Relaxed structures: I4/mmm TiAl3(101) on Fm-3m LaBi(100)

5 cells of TiAl3(101) on 4 of LaBi(100), with [10-1] along [011]; the film is strained by +0.2% and −1.7% in the plane and +0.7% along its normal. The learned potential PET-MAD placed the film on the substrate, for up to three pairs of terminations. DFT then relaxed up to 6 Å on each side of the interface, with the rest of the substrate held and the rest of the film rigid, and the same atoms of each slab alone.

The interface (60 Al, 16 Bi, 16 La and 20 Ti atoms), relaxed in r2SCAN+rVV10:
112
Lattice="-9.3764 0 0 -4.6882 -9.3764 0 0 0 38.4" pbc="T T F"
Bi -9.381 -9.361 6.69
Bi -4.693 -9.361 6.69
Bi -9.381 -4.673 6.69
Bi -4.693 -4.673 6.69
La -11.724 -7.013 6.824
La -7.036 -7.013 6.824
La -7.036 -2.324 6.824
La -2.348 -2.324 6.824
La -9.378 -9.364 9.979
La -4.69 -9.364 9.979
Bi -11.727 -7.022 10.036
Bi -7.039 -7.022 10.036
La -9.378 -4.676 9.979
La -4.69 -4.676 9.979
Bi -7.039 -2.334 10.036
Bi -2.351 -2.334 10.036
Bi -4.676 -4.712 13.183
Bi -14.048 -9.361 13.259
La -11.691 -7.039 13.327
La -7.037 -7.038 13.334
La -7.034 -2.346 13.293
La -2.326 -2.329 13.295
Bi -9.378 -9.374 13.373
Bi -9.383 -4.697 13.373
La -4.638 -4.475 16.312
La -9.319 -0.339 16.473
Bi -7.08 -2.531 16.592
Bi -2.497 -2.195 16.625
Bi -6.832 -7.026 16.672
La -9.372 -9.07 16.801
La -9.363 -4.931 16.808
Bi -12.175 -7.051 16.872
Al -6.066 -8.71 18.931
Al -6.057 -5.207 18.908
Al -10.655 -3.145 18.912
Al -6.023 -1.39 18.914
Al -10.555 -6.965 18.984
Ti -12.63 -8.748 19.592
Ti -7.963 -6.969 19.642
Ti -3.269 -5.169 19.559
Ti -7.938 -3.206 19.575
Ti -3.254 -1.357 19.582
Al -9.847 -8.881 20.476
Al -9.844 -5.05 20.471
Al -5.203 -3.251 20.505
Al -9.875 -1.287 20.488
Al -5.213 -6.957 20.62
Al -7.213 -8.845 21.409
Al -11.87 -6.958 21.396
Al -7.205 -5.086 21.404
Al -2.527 -3.22 21.354
Al -7.221 -1.34 21.368
Al -9.15 -6.964 22.245
Al -9.142 -3.194 22.247
Al -4.45 -8.844 22.276
Al -4.45 -5.081 22.275
Al -4.457 -1.357 22.253
Ti -11.1 -8.849 23.121
Ti -11.097 -5.08 23.12
Ti -6.409 -3.211 23.14
Ti -1.723 -1.347 23.134
Ti -6.413 -6.967 23.157
Al -8.361 -8.849 24.01
Al -3.669 -6.97 24.021
Al -8.363 -5.093 24.008
Al -3.665 -3.217 24.018
Al -8.355 -1.348 24.018
Al -5.616 -8.844 24.884
Al -10.304 -6.969 24.884
Al -5.616 -5.093 24.884
Al -10.304 -3.218 24.884
Al -5.616 -1.343 24.884
Al -12.267 -8.847 25.766
Al -7.579 -6.971 25.766
Al -2.891 -5.096 25.766
Al -7.579 -3.221 25.766
Al -2.891 -1.345 25.766
Ti -9.529 -8.844 26.641
Ti -4.841 -6.969 26.641
Ti -9.529 -5.093 26.641
Ti -4.841 -3.218 26.641
Ti -9.529 -1.343 26.641
Al -6.791 -8.845 27.507
Al -11.479 -6.969 27.507
Al -6.791 -5.094 27.507
Al -2.103 -3.219 27.507
Al -6.791 -1.343 27.507
Al -13.419 -8.844 28.377
Al -8.731 -6.969 28.377
Al -4.043 -5.094 28.377
Al -8.731 -3.218 28.377
Al -4.043 -1.343 28.377
Al -10.686 -8.844 29.231
Al -5.998 -6.969 29.231
Al -10.686 -5.094 29.231
Al -5.998 -3.218 29.231
Al -1.31 -1.343 29.231
Ti -7.956 -8.845 30.149
Ti -12.644 -6.97 30.149
Ti -7.956 -5.095 30.149
Ti -3.268 -3.22 30.149
Ti -7.956 -1.344 30.149
Al -5.121 -8.843 31.002
Al -9.809 -6.968 31.002
Al -5.121 -5.092 31.002
Al -9.809 -3.217 31.002
Al -5.121 -1.342 31.002
Al -11.518 -8.843 31.747
Al -6.83 -6.968 31.747
Al -11.518 -5.092 31.747
Al -6.83 -3.217 31.747
Al -2.142 -1.342 31.747

The strained slab of I4/mmm TiAl3(101) alone (60 Al and 20 Ti atoms), relaxed in r2SCAN+rVV10:
80
Lattice="-9.3764 0 0 -4.6882 -9.3764 0 0 0 25.92" pbc="T T F"
Al -6.091 -8.844 6.467
Al -10.779 -6.969 6.468
Al -6.091 -5.094 6.467
Al -10.779 -3.219 6.467
Al -6.091 -1.343 6.468
Ti -12.655 -8.844 7.241
Ti -7.967 -6.969 7.241
Ti -3.279 -5.094 7.241
Ti -7.967 -3.218 7.241
Ti -3.278 -1.343 7.241
Al -9.921 -8.845 8.135
Al -5.233 -6.97 8.136
Al -9.921 -5.095 8.136
Al -5.233 -3.219 8.135
Al -9.921 -1.344 8.135
Al -7.205 -8.847 9.027
Al -11.893 -6.972 9.027
Al -7.204 -5.097 9.027
Al -2.516 -3.221 9.027
Al -7.205 -1.346 9.027
Al -4.462 -8.848 9.914
Al -9.15 -6.973 9.914
Al -4.462 -5.098 9.914
Al -9.15 -3.222 9.914
Al -4.462 -1.347 9.914
Ti -11.099 -8.848 10.8
Ti -6.411 -6.973 10.8
Ti -11.099 -5.097 10.8
Ti -6.411 -3.222 10.8
Ti -1.723 -1.347 10.8
Al -8.358 -8.85 11.677
Al -3.67 -6.974 11.677
Al -8.358 -5.099 11.677
Al -3.67 -3.224 11.677
Al -8.358 -1.349 11.677
Al -5.613 -8.85 12.55
Al -10.301 -6.975 12.55
Al -5.613 -5.1 12.55
Al -10.301 -3.224 12.55
Al -5.613 -1.349 12.55
Al -12.264 -8.853 13.432
Al -7.576 -6.978 13.432
Al -2.888 -5.102 13.432
Al -7.576 -3.227 13.432
Al -2.888 -1.352 13.432
Ti -9.526 -8.85 14.307
Ti -4.838 -6.975 14.307
Ti -9.526 -5.1 14.307
Ti -4.838 -3.224 14.307
Ti -9.526 -1.349 14.307
Al -6.788 -8.851 15.173
Al -11.476 -6.976 15.173
Al -6.788 -5.1 15.173
Al -2.099 -3.225 15.173
Al -6.788 -1.35 15.173
Al -13.416 -8.851 16.043
Al -8.728 -6.975 16.043
Al -4.04 -5.1 16.043
Al -8.728 -3.225 16.043
Al -4.04 -1.349 16.043
Al -10.683 -8.851 16.897
Al -5.995 -6.975 16.897
Al -10.683 -5.1 16.897
Al -5.995 -3.225 16.897
Al -1.307 -1.349 16.897
Ti -7.953 -8.852 17.815
Ti -12.641 -6.976 17.815
Ti -7.953 -5.101 17.815
Ti -3.265 -3.226 17.815
Ti -7.953 -1.351 17.815
Al -5.117 -8.849 18.668
Al -9.806 -6.974 18.668
Al -5.118 -5.099 18.668
Al -9.806 -3.223 18.668
Al -5.117 -1.348 18.668
Al -11.515 -8.849 19.413
Al -6.827 -6.974 19.413
Al -11.515 -5.099 19.413
Al -6.827 -3.224 19.413
Al -2.138 -1.348 19.413

The interface (60 Al, 16 Bi, 16 La and 20 Ti atoms), relaxed in r2SCAN+rVV10:
112
Lattice="-9.3764 0 0 -4.6882 -9.3764 0 0 0 38.4" pbc="T T F"
Bi -9.381 -9.361 6.552
Bi -4.693 -9.361 6.552
Bi -9.381 -4.673 6.552
Bi -4.693 -4.673 6.552
La -11.724 -7.013 6.686
La -7.036 -7.013 6.686
La -7.036 -2.324 6.686
La -2.348 -2.324 6.686
La -9.378 -9.364 9.84
La -4.69 -9.364 9.84
La -9.378 -4.676 9.84
La -4.69 -4.676 9.84
Bi -11.727 -7.022 9.897
Bi -7.039 -7.022 9.897
Bi -7.039 -2.334 9.897
Bi -2.351 -2.334 9.897
La -7.02 -7.022 13.106
La -7.022 -2.343 13.132
La -2.333 -2.323 13.132
Bi -14.039 -9.36 13.215
Bi -9.384 -9.363 13.208
La -11.712 -7.022 13.183
Bi -9.383 -4.682 13.207
Bi -4.663 -4.683 13.213
Bi -7.051 -7.025 16.233
Bi -7.024 -2.323 16.319
Bi -2.336 -2.349 16.325
La -4.734 -9.337 16.633
Bi -11.669 -7.017 16.598
La -4.739 -4.709 16.634
La -9.291 -4.623 16.604
La -4.608 -0.053 16.607
Al -11.588 -8.883 18.938
Al -6.554 -7.013 18.889
Al -11.576 -5.161 18.938
Al -6.709 -3.227 18.917
Al -2.02 -1.426 18.919
Al -3.827 -7.016 19.734
Al -8.339 -8.868 19.816
Al -8.343 -5.16 19.814
Al -3.752 -3.228 19.753
Al -8.446 -1.433 19.758
Ti -5.568 -5.102 20.548
Ti -10.281 -3.337 20.549
Ti -5.569 -8.932 20.55
Ti -10.294 -7.024 20.562
Ti -5.593 -1.323 20.552
Al -12.249 -8.902 21.513
Al -7.503 -7.021 21.485
Al -2.869 -5.145 21.511
Al -7.533 -3.268 21.5
Al -2.843 -1.4 21.498
Al -4.813 -7.021 22.339
Al -4.814 -3.252 22.341
Al -9.508 -1.415 22.344
Al -9.503 -8.882 22.351
Al -9.505 -5.159 22.35
Al -6.747 -8.897 23.232
Al -11.448 -7.02 23.22
Al -6.745 -5.145 23.232
Al -2.06 -3.276 23.23
Al -6.748 -1.391 23.23
Ti -13.392 -8.902 24.103
Ti -8.695 -7.021 24.102
Ti -4.016 -5.141 24.103
Ti -8.699 -3.28 24.103
Ti -4.01 -1.388 24.103
Al -10.641 -8.899 24.982
Al -5.952 -7.023 24.982
Al -10.641 -5.148 24.982
Al -5.952 -3.273 24.982
Al -1.264 -1.397 24.982
Al -7.907 -8.897 25.862
Al -12.595 -7.022 25.862
Al -7.907 -5.147 25.862
Al -3.219 -3.272 25.862
Al -7.907 -1.396 25.862
Al -5.182 -8.9 26.744
Al -9.87 -7.024 26.744
Al -5.182 -5.149 26.744
Al -9.87 -3.274 26.744
Al -5.182 -1.399 26.744
Ti -11.818 -8.899 27.605
Ti -7.129 -7.024 27.605
Ti -11.818 -5.149 27.605
Ti -7.129 -3.273 27.605
Ti -2.441 -1.398 27.605
Al -9.081 -8.899 28.487
Al -4.393 -7.024 28.487
Al -9.081 -5.149 28.487
Al -4.393 -3.273 28.487
Al -9.081 -1.398 28.487
Al -6.351 -8.899 29.346
Al -11.04 -7.024 29.346
Al -6.351 -5.148 29.346
Al -1.663 -3.273 29.346
Al -6.351 -1.398 29.346
Al -13.014 -8.9 30.272
Al -8.326 -7.025 30.272
Al -3.638 -5.149 30.272
Al -8.326 -3.274 30.272
Al -3.638 -1.399 30.272
Ti -10.26 -8.9 31.112
Ti -5.572 -7.025 31.112
Ti -10.26 -5.149 31.112
Ti -5.572 -3.274 31.112
Ti -0.884 -1.399 31.112
Al -7.438 -8.899 31.914
Al -12.127 -7.024 31.914
Al -7.438 -5.149 31.914
Al -2.75 -3.273 31.914
Al -7.438 -1.398 31.914

The strained slab of I4/mmm TiAl3(101) alone (60 Al and 20 Ti atoms), relaxed in r2SCAN+rVV10:
80
Lattice="-9.3764 0 0 -4.6882 -9.3764 0 0 0 25.92" pbc="T T F"
Al -11.42 -8.891 6.494
Al -6.732 -7.016 6.494
Al -11.42 -5.141 6.494
Al -6.732 -3.265 6.494
Al -2.043 -1.39 6.494
Al -8.424 -8.89 7.221
Al -3.736 -7.015 7.221
Al -8.424 -5.14 7.221
Al -3.736 -3.265 7.221
Al -8.424 -1.389 7.221
Ti -5.592 -8.889 8.07
Ti -10.28 -7.014 8.07
Ti -5.592 -5.138 8.07
Ti -10.28 -3.263 8.07
Ti -5.592 -1.388 8.07
Al -12.243 -8.893 9.003
Al -7.555 -7.017 9.003
Al -2.867 -5.142 9.003
Al -7.555 -3.267 9.003
Al -2.867 -1.391 9.003
Al -9.513 -8.894 9.849
Al -4.825 -7.019 9.849
Al -9.513 -5.144 9.849
Al -4.825 -3.268 9.849
Al -9.513 -1.393 9.849
Al -6.753 -8.895 10.731
Al -11.442 -7.019 10.731
Al -6.753 -5.144 10.731
Al -2.065 -3.269 10.731
Al -6.753 -1.393 10.731
Ti -13.393 -8.895 11.604
Ti -8.705 -7.02 11.604
Ti -4.017 -5.144 11.604
Ti -8.705 -3.269 11.604
Ti -4.017 -1.394 11.604
Al -10.646 -8.895 12.482
Al -5.958 -7.02 12.482
Al -10.646 -5.145 12.482
Al -5.957 -3.269 12.482
Al -1.269 -1.394 12.482
Al -7.912 -8.894 13.362
Al -12.6 -7.019 13.362
Al -7.912 -5.144 13.362
Al -3.224 -3.268 13.362
Al -7.912 -1.393 13.362
Al -5.187 -8.896 14.243
Al -9.875 -7.021 14.243
Al -5.187 -5.146 14.243
Al -9.875 -3.271 14.243
Al -5.187 -1.395 14.243
Ti -11.823 -8.896 15.104
Ti -7.134 -7.021 15.104
Ti -11.823 -5.145 15.104
Ti -7.134 -3.27 15.104
Ti -2.446 -1.395 15.104
Al -9.086 -8.896 15.987
Al -4.398 -7.021 15.987
Al -9.086 -5.145 15.987
Al -4.398 -3.27 15.987
Al -9.086 -1.395 15.987
Al -6.357 -8.896 16.845
Al -11.045 -7.02 16.845
Al -6.357 -5.145 16.845
Al -1.668 -3.27 16.845
Al -6.357 -1.394 16.845
Al -13.019 -8.897 17.771
Al -8.331 -7.021 17.771
Al -3.643 -5.146 17.771
Al -8.331 -3.271 17.771
Al -3.643 -1.396 17.771
Ti -10.265 -8.896 18.612
Ti -5.577 -7.021 18.612
Ti -10.265 -5.146 18.612
Ti -5.577 -3.271 18.612
Ti -0.889 -1.395 18.612
Al -7.443 -8.896 19.413
Al -12.132 -7.021 19.413
Al -7.443 -5.145 19.413
Al -2.755 -3.27 19.413
Al -7.443 -1.395 19.413
